Relaxed structures from a DFT study of an N vacancy near the interface of SiO2 on GaN(1-100)

They can include metastable forms and reference structures, such as a clean host or a free molecule. Learned potentials proposed many of the starting structures, and made any amorphous part.

A periodic cell (Ga80H4N79O70Si35, charge -1), relaxed in r2SCAN:
268
Lattice="12.7344 0 0 0 10.3688 0 -0.7418 0.9081 25.2844" pbc="T T T"
N 10.881 4.646 0.42
Ga 10.958 2.66 0.614
Ga 1.434 2.815 0.643
N 4.561 4.879 0.63
N 4.723 10.033 0.629
N 7.697 4.601 0.698
N 1.361 4.768 0.672
Ga 10.883 7.9 0.683
Ga 7.714 8.026 0.67
Ga 4.506 8.103 0.734
N 10.815 9.845 0.67
Ga 4.626 2.923 0.805
Ga 1.184 8.249 0.767
N 7.734 9.997 0.857
Ga 7.768 2.691 0.951
Ga 2.936 0.338 1.288
N 12.588 2.069 1.546
Ga 9.325 5.337 1.546
Ga 12.447 5.38 1.497
Ga 12.617 10.378 1.491
N 3.02 2.298 1.649
Ga 2.924 5.542 1.559
Ga 6.156 5.451 1.643
N 9.282 7.283 1.632
N 2.865 7.491 1.626
Ga 9.359 0.199 1.733
N 9.439 2.142 1.75
N 12.425 7.281 1.675
N 6.122 7.392 1.652
Ga 6.152 0.267 1.76
N 6.146 2.207 1.827
N 2.945 10.03 3.311
Ga 12.526 2.756 3.383
N 12.49 4.725 3.368
N 2.954 4.834 3.407
N 9.33 4.76 3.425
Ga 2.916 8.077 3.443
Ga 9.377 2.81 3.53
Ga 2.967 2.864 3.458
N 6.137 4.81 3.483
Ga 6.13 8.011 3.488
Ga 9.323 7.953 3.465
Ga 12.482 7.985 3.466
N 9.327 9.91 3.535
N 12.479 9.939 3.456
N 6.13 9.959 3.55
Ga 6.151 2.856 3.592
Ga 1.367 0.237 4.297
Ga 4.491 0.26 4.348
Ga 1.341 5.423 4.318
Ga 10.935 5.391 4.344
Ga 7.739 0.224 4.426
Ga 10.937 0.209 4.398
N 1.375 2.195 4.365
N 4.532 2.215 4.434
N 7.769 2.183 4.449
N 10.964 2.163 4.417
Ga 7.749 5.423 4.38
Ga 4.521 5.462 4.371
N 10.91 7.337 4.421
N 1.349 7.377 4.4
N 4.51 7.408 4.396
N 7.725 7.365 4.414
Ga 1.357 2.83 6.189
Ga 4.54 2.846 6.242
Ga 10.938 2.821 6.23
N 1.353 4.789 6.185
N 4.543 4.803 6.22
N 7.746 4.786 6.229
N 10.923 4.775 6.21
Ga 1.361 8.02 6.224
Ga 4.524 8.031 6.229
Ga 7.734 8.011 6.243
Ga 10.93 8.002 6.24
N 1.371 9.974 6.179
N 4.522 9.982 6.206
N 10.925 9.953 6.248
Ga 7.755 2.831 6.261
N 7.735 9.962 6.262
N 2.944 2.2 7.135
N 12.519 2.186 7.149
Ga 2.938 5.437 7.119
Ga 6.144 5.433 7.132
Ga 9.341 5.419 7.144
Ga 12.51 5.424 7.134
Ga -0.207 10.599 7.127
Ga 2.939 10.614 7.124
Ga 6.119 10.611 7.121
Ga 9.338 10.603 7.149
N 6.146 2.2 7.153
N 9.345 2.191 7.181
N -0.209 7.377 7.198
N 2.941 7.389 7.191
N 6.121 7.384 7.156
N 9.336 7.369 7.161
Ga 2.95 2.842 8.948
Ga -0.229 2.835 8.966
Ga 6.152 2.845 8.974
Ga 9.334 2.835 9.01
N -0.229 4.793 8.988
N 2.944 4.8 8.963
N 6.156 4.798 8.983
N 9.341 4.785 8.996
Ga -0.189 8.019 9.041
Ga 2.945 8.03 9.038
Ga 6.125 8.022 8.987
Ga 9.353 8.018 8.98
N -0.21 9.967 8.977
N 2.948 9.976 8.97
N 6.126 9.972 8.96
N 9.335 9.973 8.989
N 1.364 2.182 9.855
N 4.554 2.192 9.858
N 7.727 2.215 9.943
N 10.926 2.202 9.934
Ga 4.546 5.446 9.864
Ga 7.755 5.41 9.922
Ga 10.92 5.415 9.94
Ga 1.362 5.459 9.899
N 7.746 7.363 9.855
N 10.942 7.37 9.945
Ga 1.373 10.585 9.917
Ga 4.537 10.6 9.888
Ga 7.718 10.628 9.856
Ga 10.938 10.61 9.89
N 4.536 7.396 9.976
N 1.392 7.404 10.076
Ga 1.373 2.876 11.627
Ga 7.762 8.038 11.634
Ga 4.543 2.853 11.652
N 1.356 4.841 11.716
N 4.552 4.811 11.675
N 4.522 9.966 11.715
N 7.709 9.984 11.662
N 10.942 9.958 11.713
Ga 7.705 2.84 11.799
Ga 10.935 2.853 11.766
N 7.778 4.782 11.791
N 10.899 4.802 11.801
Ga 4.565 8.031 11.836
Ga 10.951 8.009 11.762
N 1.38 9.941 11.751
Ga 1.404 8.02 12.004
N 2.945 2.232 12.518
N -0.169 2.155 12.608
N 9.329 2.153 12.633
Ga 6.139 5.383 12.645
N 6.242 7.341 12.608
N 9.314 7.427 12.645
Ga 9.316 10.588 12.574
N 6.082 2.147 12.713
Ga -0.221 5.376 12.745
Ga 2.977 5.425 12.655
Ga -0.21 10.553 12.68
Ga 2.954 10.619 12.711
Ga 6.124 10.553 12.651
Ga 9.334 5.444 12.805
N -0.248 7.33 12.91
N 3.097 7.383 13.118
H 9.356 2.423 13.618
Si 0.032 2.768 14.238
Si 2.893 2.87 14.159
O 5.99 4.415 14.181
O 2.884 4.457 14.157
Si 9.215 8.189 14.248
O 6.085 9.549 14.182
O 9.161 9.785 14.177
H 2.89 10.275 14.188
Si 5.758 2.841 14.318
O -0.194 4.35 14.253
Si 6.368 7.977 14.251
O -0.235 9.631 14.265
Si 12.147 8.09 14.515
O 9.451 5.049 14.59
O 1.504 2.308 14.78
O 4.274 2.361 14.819
Si 3.633 7.501 14.901
O 7.826 7.614 14.889
O 10.601 7.763 14.941
O 5.21 7.091 14.953
O 11.645 1.935 15.051
O 6.687 2.154 15.415
O 3.699 8.925 15.727
O 0.167 7.418 15.769
O 2.849 6.462 15.854
Si 9.353 4.726 16.164
O 7.898 4.138 16.522
Si 11.365 2.308 16.595
O 10.384 3.56 16.6
Si 7.261 2.702 16.819
O 8.231 1.48 17.169
O 0.033 2.726 17.263
O 9.602 5.895 17.253
Si 3.916 9.157 17.34
O 10.768 1.048 17.405
Si 0.11 7.596 17.393
Si 2.784 6.41 17.485
O 0.453 9.157 17.632
O 2.834 10.303 17.722
O 1.238 6.566 17.94
O 6.254 2.954 18.038
O 3.614 7.702 18.002
O 3.43 5.085 18.14
O 5.318 9.587 18.06
Si 9.364 1.095 18.213
O 11.481 7.308 18.189
Si 1.471 10 18.55
Si 10.119 6.555 18.633
Si 0.43 2.52 18.815
O 9.065 10.045 18.842
O 0.808 0.982 19.082
O 1.647 3.479 19.111
O 8.952 7.536 19.159
O 9.421 2.26 19.336
Si 3.108 4.034 19.344
O 4.147 2.811 19.409
Si 5.737 2.571 19.514
Si 5.669 9.853 19.655
O 6.072 1.036 19.834
O 11.946 2.964 19.757
O 1.863 9.062 19.778
O 10.439 5.612 19.933
Si 8.612 8.923 19.895
O 6.998 9.02 20.123
Si 10.6 2.417 20.444
O 4.357 9.582 20.584
O 6.409 3.448 20.702
O 3.118 4.72 20.792
Si 2.947 8.827 20.937
O 10.911 0.946 20.993
O 3.316 7.275 20.972
O 8.167 5.359 21.16
O 5.478 5.84 21.199
O 9.545 9.087 21.232
Si 9.767 5.101 21.333
O 10.082 3.518 21.492
Si 6.69 4.807 21.532
Si 3.884 5.906 21.539
O -0.518 9.119 21.846
Si 10.81 9.937 21.836
O 2.135 9.217 22.265
O 10.368 5.776 22.706
Si 0.674 9.422 22.951
O 6.672 4.662 23.148
O 3.498 5.769 23.111
O 0.491 11.002 23.345
O 2.928 1.218 23.413
O 10.664 10.41 23.36
O 5.617 11.181 23.736
O 8.324 11.019 23.772
O 8.273 6.555 23.933
Si 9.878 6.431 24.123
O 5.638 6.808 24.115
Si 1.5 1.577 24.177
O 0.957 3.099 24.224
Si 9.832 1.004 24.317
Si 4.226 1.409 24.345
Si 6.892 5.825 24.251
O 0.564 8.573 24.312
O 10.189 2.565 24.368
Si 4.044 6.626 24.362
O 10.425 7.897 24.395
H 7.045 8.72 24.449
Si 7.004 1.202 24.503
O 3.488 8.108 24.464
O 4.321 2.996 24.56
O 7.188 2.768 24.659
H 0.622 6.035 24.998

A periodic cell (Ga80H4N79O70Si35, net moment 1 μB), relaxed in r2SCAN:
268
Lattice="12.7344 0 0 0 10.3688 0 -0.7418 0.9081 25.2844" pbc="T T T"
N 10.889 4.669 0.424
Ga 10.932 2.688 0.61
N 4.559 4.855 0.638
Ga 1.419 2.818 0.674
N 7.701 4.601 0.701
N 1.372 4.765 0.673
Ga 10.902 7.912 0.674
Ga 7.725 8.016 0.677
Ga 4.525 8.074 0.747
N 10.852 9.863 0.675
N 4.645 10.026 0.66
Ga 4.612 2.902 0.815
Ga 1.277 8.18 0.756
N 7.719 9.99 0.876
Ga 7.753 2.691 0.952
Ga 12.576 0.107 1.536
Ga 2.912 0.28 1.455
Ga 12.458 5.401 1.492
N 12.564 2.109 1.556
Ga 9.327 5.343 1.551
Ga 6.161 5.437 1.65
Ga 2.942 5.515 1.579
N 9.308 7.292 1.631
Ga 9.355 0.202 1.739
N 9.428 2.144 1.744
N 2.991 2.243 1.65
N 12.479 7.332 1.653
N 6.132 7.383 1.658
N 2.892 7.468 1.654
Ga 6.134 0.258 1.779
N 6.128 2.196 1.828
Ga 12.518 2.782 3.407
N 12.493 4.748 3.358
N 2.958 4.811 3.413
N 9.335 4.761 3.425
N 12.496 9.945 3.443
N 2.95 10.006 3.373
Ga 2.963 2.845 3.478
Ga 9.372 2.811 3.533
N 6.141 4.799 3.486
Ga 2.929 8.049 3.484
Ga 6.138 7.998 3.502
Ga 9.33 7.954 3.471
Ga 12.497 7.988 3.475
N 9.335 9.911 3.534
Ga 6.149 2.847 3.601
N 6.128 9.947 3.56
Ga 1.363 0.236 4.341
Ga 1.345 5.416 4.334
Ga 4.51 0.249 4.392
Ga 7.744 0.217 4.437
Ga 10.937 0.211 4.407
N 1.365 2.192 4.372
N 4.53 2.203 4.439
N 7.769 2.177 4.448
N 10.962 2.166 4.416
Ga 4.53 5.442 4.387
Ga 7.753 5.415 4.39
Ga 10.934 5.394 4.354
N 10.924 7.342 4.414
N 1.353 7.37 4.411
N 4.521 7.39 4.409
N 7.735 7.359 4.415
Ga 1.358 2.825 6.21
Ga 10.936 2.817 6.241
N 1.355 4.781 6.188
N 4.546 4.79 6.227
N 7.749 4.776 6.231
N 10.926 4.771 6.208
Ga 1.364 8.009 6.247
Ga 10.935 7.995 6.249
N 10.932 9.948 6.244
N 1.369 9.964 6.195
N 4.527 9.967 6.227
Ga 4.541 2.835 6.259
Ga 7.756 2.822 6.27
Ga 4.532 8.015 6.252
Ga 7.74 8.001 6.254
N 7.739 9.953 6.263
N 2.944 2.189 7.141
Ga 2.941 5.425 7.134
Ga 6.149 5.42 7.146
Ga 12.51 5.415 7.147
Ga -0.209 10.592 7.148
Ga 2.942 10.603 7.147
Ga 6.127 10.6 7.141
N 6.148 2.188 7.157
N 9.346 2.181 7.183
N 12.517 2.179 7.154
Ga 9.343 5.41 7.155
N -0.208 7.368 7.204
N 2.945 7.378 7.199
N 6.129 7.372 7.163
N 9.343 7.361 7.162
Ga 9.342 10.594 7.159
Ga -0.23 2.824 8.98
Ga 2.951 2.829 8.963
Ga 6.154 2.832 8.987
Ga 9.333 2.823 9.021
N -0.229 4.782 8.992
N 2.945 4.787 8.969
N 6.158 4.785 8.989
N 9.342 4.774 8.999
Ga 6.129 8.008 9.002
Ga 9.356 8.006 8.99
N -0.21 9.955 8.986
N 2.948 9.963 8.981
N 6.129 9.959 8.97
N 9.338 9.961 8.991
Ga -0.188 8.007 9.057
Ga 2.947 8.017 9.055
N 1.363 2.169 9.861
N 4.555 2.178 9.864
N 7.729 2.202 9.95
N 10.926 2.19 9.94
Ga 1.362 5.446 9.91
Ga 4.547 5.433 9.876
Ga 7.756 5.396 9.934
N 7.749 7.349 9.861
Ga 1.372 10.572 9.933
Ga 4.539 10.586 9.903
Ga 7.721 10.615 9.869
Ga 10.937 10.598 9.904
Ga 10.921 5.402 9.95
N 4.539 7.383 9.983
N 10.943 7.357 9.951
N 1.392 7.391 10.082
Ga 1.371 2.862 11.638
Ga 7.763 8.024 11.645
Ga 4.543 2.839 11.663
N 1.355 4.826 11.722
N 4.552 4.797 11.682
N 10.941 9.944 11.722
N 4.523 9.952 11.725
N 7.71 9.97 11.67
Ga 7.705 2.826 11.812
Ga 10.933 2.839 11.777
N 7.778 4.767 11.797
N 10.898 4.787 11.806
Ga 4.566 8.017 11.849
Ga 10.95 7.995 11.773
N 1.379 9.926 11.76
Ga 1.405 8.006 12.019
N 2.943 2.218 12.524
N -0.171 2.14 12.614
N 9.329 2.138 12.642
N 6.242 7.326 12.615
Ga 9.316 10.573 12.586
N 6.081 2.133 12.72
Ga 2.976 5.409 12.663
Ga 6.139 5.37 12.655
N 9.313 7.412 12.652
Ga -0.211 10.539 12.691
Ga 6.125 10.539 12.664
Ga 2.954 10.605 12.722
Ga -0.222 5.361 12.754
Ga 9.333 5.43 12.813
N -0.249 7.316 12.915
N 3.095 7.367 13.121
H 9.357 2.407 13.628
Si 0.029 2.753 14.246
Si 2.889 2.855 14.167
O 2.879 4.442 14.164
O 5.988 4.4 14.188
O 6.085 9.533 14.191
O 9.159 9.769 14.187
H 2.887 10.261 14.197
Si 5.754 2.827 14.327
O -0.196 4.335 14.259
Si 6.367 7.961 14.26
Si 9.214 8.173 14.258
O -0.236 9.614 14.272
Si 12.146 8.073 14.521
O 9.451 5.029 14.594
O 1.501 2.29 14.785
O 4.269 2.345 14.825
Si 3.631 7.483 14.906
O 7.825 7.596 14.896
O 10.601 7.746 14.948
O 5.208 7.075 14.958
O 11.639 1.922 15.059
O 6.679 2.137 15.425
O 3.692 8.911 15.725
O 0.168 7.394 15.769
O 2.848 6.446 15.862
Si 9.352 4.712 16.169
O 7.897 4.122 16.523
Si 11.364 2.297 16.603
O 10.387 3.551 16.614
Si 7.262 2.687 16.823
O 8.234 1.464 17.164
O 0.036 2.713 17.268
O 9.592 5.886 17.255
Si 3.909 9.149 17.333
O 10.772 1.039 17.422
Si 0.104 7.583 17.391
Si 2.782 6.403 17.493
O 0.434 9.151 17.618
O 2.822 10.292 17.717
O 1.238 6.565 17.949
O 3.617 7.695 18.006
O 5.309 9.592 18.05
O 6.267 2.941 18.054
Si 9.36 1.086 18.215
O 3.423 5.078 18.157
O 11.477 7.296 18.191
Si 1.455 9.987 18.535
Si 10.115 6.546 18.63
Si 0.426 2.504 18.82
O 9.059 10.039 18.854
O 0.802 0.966 19.093
O 1.642 3.459 19.133
O 8.948 7.525 19.164
O 9.406 2.256 19.336
Si 3.104 4.018 19.349
O 4.147 2.798 19.41
Si 5.737 2.559 19.522
Si 5.657 9.845 19.644
O 11.941 2.947 19.764
O 1.841 9.033 19.758
O 6.062 1.024 19.853
O 10.436 5.604 19.935
Si 8.591 8.91 19.89
O 6.977 9.001 20.113
Si 10.586 2.412 20.438
O 4.341 9.564 20.57
O 6.398 3.437 20.72
O 3.122 4.69 20.808
Si 2.935 8.803 20.905
O 10.886 0.939 20.996
O 3.295 7.252 20.978
O 8.162 5.354 21.167
O 5.474 5.838 21.213
O 9.5 9.082 21.247
Si 9.762 5.095 21.329
O 10.079 3.512 21.497
Si 6.686 4.801 21.535
Si 3.879 5.888 21.54
O -0.564 9.091 21.825
Si 10.77 9.929 21.826
O 2.117 9.207 22.235
O 10.36 5.773 22.71
Si 0.648 9.413 22.883
O 3.495 5.752 23.118
O 6.675 4.67 23.158
O 0.449 11.021 23.215
O 2.899 1.164 23.436
O 10.65 10.411 23.359
O 8.314 11.019 23.808
O 5.579 11.144 23.79
O 8.271 6.578 23.948
Si 1.445 1.579 24.037
Si 9.877 6.444 24.116
O 5.63 6.814 24.135
Si 9.831 1.016 24.314
O 0.95 3.076 24.255
Si 6.892 5.836 24.253
O 0.556 8.632 24.285
Si 4.192 1.389 24.378
O 10.186 2.577 24.372
Si 4.037 6.608 24.366
O 10.444 7.902 24.393
Si 6.981 1.191 24.523
O 3.46 8.084 24.484
H 7.05 8.726 24.454
O 4.254 2.975 24.556
O 7.134 2.759 24.661
H 0.647 6.011 24.991

A periodic cell (Ga80H4N79O70Si35, net moment 1 μB), relaxed in r2SCAN:
268
Lattice="12.7344 0 0 0 10.3688 0 -0.7418 0.9081 25.2844" pbc="T T T"
N 10.901 4.705 0.411
Ga 10.926 2.726 0.622
N 1.39 4.668 0.631
N 4.56 4.859 0.619
Ga 1.415 2.681 0.684
N 7.712 4.632 0.687
Ga 10.943 7.938 0.66
Ga 7.737 8.033 0.681
N 10.795 9.885 0.654
N 4.671 10.034 0.713
Ga 4.603 2.896 0.805
Ga 4.523 8.086 0.762
Ga 7.752 2.718 0.936
Ga 1.343 8.606 0.86
N 7.718 10.002 0.874
Ga 12.517 0.128 1.546
Ga 9.342 5.368 1.548
Ga 12.506 5.429 1.458
Ga 2.974 0.228 1.622
N 12.529 2.115 1.581
Ga 6.16 5.445 1.644
Ga 2.925 5.523 1.552
N 9.337 7.313 1.615
N 12.561 7.378 1.583
N 2.87 7.489 1.636
Ga 9.339 0.223 1.738
N 3.005 2.207 1.663
N 9.415 2.169 1.74
N 6.141 7.389 1.657
Ga 6.154 0.275 1.796
N 6.13 2.216 1.816
N 12.508 4.77 3.337
Ga 12.519 2.801 3.413
N 2.964 4.82 3.397
N 9.344 4.777 3.417
Ga 12.519 7.998 3.444
Ga 9.373 2.826 3.532
Ga 2.969 2.852 3.479
N 6.152 4.808 3.479
Ga 2.946 8.04 3.498
Ga 6.15 8.008 3.502
Ga 9.348 7.971 3.461
N 9.344 9.929 3.535
N 2.991 9.991 3.509
N 12.498 9.958 3.468
Ga 6.155 2.857 3.595
N 6.147 9.959 3.577
Ga 1.354 5.424 4.329
Ga 10.948 5.409 4.34
Ga 1.365 0.243 4.373
Ga 7.76 0.228 4.448
Ga 10.945 0.224 4.417
N 1.369 2.202 4.375
N 4.542 2.214 4.445
N 7.772 2.188 4.447
N 10.962 2.182 4.418
Ga 4.539 5.443 4.381
Ga 7.763 5.428 4.384
N 1.36 7.374 4.411
N 4.541 7.387 4.414
N 7.753 7.371 4.409
N 10.944 7.356 4.395
Ga 4.546 0.257 4.45
Ga 1.365 2.832 6.212
Ga 10.941 2.829 6.241
N 1.364 4.788 6.185
N 4.555 4.797 6.225
N 7.758 4.786 6.226
N 10.936 4.783 6.199
Ga 1.371 8.017 6.246
Ga 10.949 8.004 6.237
N 1.372 9.971 6.223
Ga 4.551 2.844 6.263
Ga 7.763 2.832 6.269
Ga 4.545 8.019 6.257
Ga 7.752 8.01 6.251
N 4.552 9.969 6.272
N 7.752 9.961 6.274
N 10.937 9.957 6.253
N 2.953 2.193 7.143
Ga 2.95 5.431 7.13
Ga 6.159 5.427 7.143
Ga 9.353 5.419 7.148
Ga 12.518 5.423 7.141
N 6.159 2.196 7.163
N 9.352 2.191 7.185
N 12.522 2.187 7.155
N -0.2 7.375 7.202
N 2.954 7.383 7.199
N 6.144 7.377 7.165
N 9.357 7.369 7.156
Ga -0.206 10.599 7.159
Ga 2.952 10.606 7.16
Ga 6.148 10.607 7.165
Ga 9.352 10.603 7.168
Ga -0.225 2.83 8.979
Ga 2.958 2.833 8.963
Ga 6.162 2.838 8.99
Ga 9.339 2.831 9.021
N -0.223 4.788 8.988
N 2.952 4.791 8.967
N 6.166 4.791 8.987
N 9.349 4.781 8.994
Ga 6.139 8.013 9.004
Ga 9.365 8.012 8.985
N -0.206 9.96 8.996
N 2.956 9.966 8.993
N 6.143 9.963 8.989
N 9.346 9.967 9
Ga -0.182 8.012 9.054
Ga 2.955 8.021 9.054
N 1.368 2.172 9.86
N 4.562 2.181 9.866
N 10.931 2.195 9.941
Ga 1.368 5.449 9.904
Ga 4.554 5.437 9.873
Ga 7.764 5.403 9.931
Ga 10.927 5.408 9.946
N 7.76 7.355 9.862
N 10.949 7.362 9.948
Ga 1.378 10.575 9.937
Ga 4.548 10.589 9.911
Ga 7.733 10.621 9.881
Ga 10.944 10.604 9.91
N 7.737 2.208 9.954
N 4.547 7.386 9.984
N 1.4 7.394 10.079
Ga 1.374 2.863 11.635
Ga 7.771 8.03 11.646
Ga 4.547 2.841 11.663
N 1.357 4.826 11.716
N 4.558 4.799 11.679
N 10.947 9.948 11.729
N 4.529 9.954 11.733
N 7.719 9.975 11.682
Ga 7.709 2.83 11.814
Ga 10.937 2.842 11.777
N 7.782 4.772 11.795
N 10.902 4.79 11.802
Ga 4.573 8.019 11.849
Ga 10.954 8 11.768
N 1.385 9.927 11.764
Ga 1.41 8.007 12.012
N 2.946 2.221 12.523
N -0.167 2.14 12.614
N 9.334 2.144 12.646
N 6.25 7.33 12.616
Ga 9.324 10.579 12.597
N 6.085 2.136 12.723
Ga -0.218 5.361 12.747
Ga 2.979 5.407 12.653
Ga 6.144 5.373 12.653
N 9.321 7.418 12.652
Ga -0.204 10.538 12.696
Ga 6.131 10.542 12.671
Ga 2.958 10.608 12.725
Ga 9.337 5.436 12.807
N -0.245 7.315 12.903
N 3.102 7.36 13.121
H 9.363 2.42 13.63
Si 0.03 2.755 14.244
Si 2.887 2.86 14.164
O 2.873 4.447 14.158
O 5.988 4.405 14.187
O 6.093 9.534 14.198
O 9.173 9.771 14.197
H 2.886 10.275 14.203
Si 5.751 2.833 14.327
O -0.202 4.337 14.255
Si 6.377 7.962 14.261
Si 9.224 8.175 14.259
O -0.221 9.604 14.275
Si 12.155 8.062 14.508
O 9.439 5.043 14.591
O 1.501 2.296 14.788
O 4.266 2.354 14.826
Si 3.639 7.463 14.899
O 7.834 7.599 14.898
O 10.611 7.743 14.948
O 5.22 7.072 14.96
O 11.643 1.919 15.058
O 6.664 2.138 15.431
O 0.182 7.352 15.74
O 3.686 8.901 15.701
O 2.878 6.426 15.875
Si 9.335 4.718 16.161
O 7.882 4.127 16.52
Si 11.356 2.309 16.595
O 10.363 3.549 16.592
Si 7.269 2.681 16.819
O 8.252 1.454 17.123
O 0.015 2.766 17.261
O 9.583 5.887 17.255
Si 3.91 9.157 17.3
O 10.783 1.048 17.43
Si 0.116 7.563 17.357
Si 2.799 6.401 17.505
O 0.443 9.137 17.548
O 2.825 10.302 17.681
O 1.249 6.562 17.944
O 3.614 7.716 18
O 5.308 9.608 18.016
O 6.312 2.91 18.084
Si 9.36 1.105 18.204
O 3.437 5.093 18.206
O 11.492 7.286 18.167
Si 1.442 9.996 18.464
Si 10.125 6.553 18.617
Si 0.415 2.513 18.804
O 9.034 10.082 18.886
O 0.767 0.96 19.012
O 1.649 3.444 19.122
O 8.982 7.556 19.157
O 9.395 2.317 19.285
O 4.158 2.765 19.37
Si 3.114 3.985 19.357
Si 5.744 2.534 19.536
Si 5.642 9.82 19.617
O 1.802 9.056 19.714
O 11.944 2.946 19.768
O 6.037 0.993 19.883
O 10.441 5.616 19.927
Si 8.568 8.921 19.886
O 6.953 8.964 20.077
Si 10.563 2.436 20.405
O 4.321 9.483 20.524
O 6.387 3.416 20.744
O 3.271 7.135 20.797
Si 2.927 8.688 20.792
O 10.788 0.932 20.92
O 3.152 4.583 20.851
O 8.158 5.354 21.135
O 5.474 5.821 21.21
Si 9.758 5.106 21.317
O 9.417 9.097 21.287
O 10.073 3.522 21.485
Si 6.692 4.794 21.536
Si 3.876 5.844 21.511
O 12.072 9.089 21.785
Si 10.678 9.974 21.818
O 0.737 0.95 22.161
O 2.07 8.95 22.156
Si 0.68 9.694 22.44
O 10.35 5.789 22.697
O 3.468 5.813 23.086
O 6.714 4.705 23.16
O 10.695 10.537 23.329
O 2.866 0.992 23.526
Si 1.282 1.259 23.672
O 8.295 11.048 23.78
O 5.54 11.148 23.81
O 8.283 6.643 23.947
Si 9.891 6.478 24.106
O 5.622 6.836 24.109
O 0.716 10.015 24.135
Si 6.907 5.884 24.247
Si 9.799 1.068 24.314
Si 4.141 1.364 24.42
O 0.761 2.534 24.436
O 10.133 2.632 24.376
Si 4.032 6.63 24.356
O 10.514 7.928 24.358
Si 6.953 1.197 24.517
O 4.139 2.959 24.526
O 3.422 8.094 24.494
H 7.041 8.746 24.455
O 7.079 2.769 24.652
H 0.672 5.889 24.943
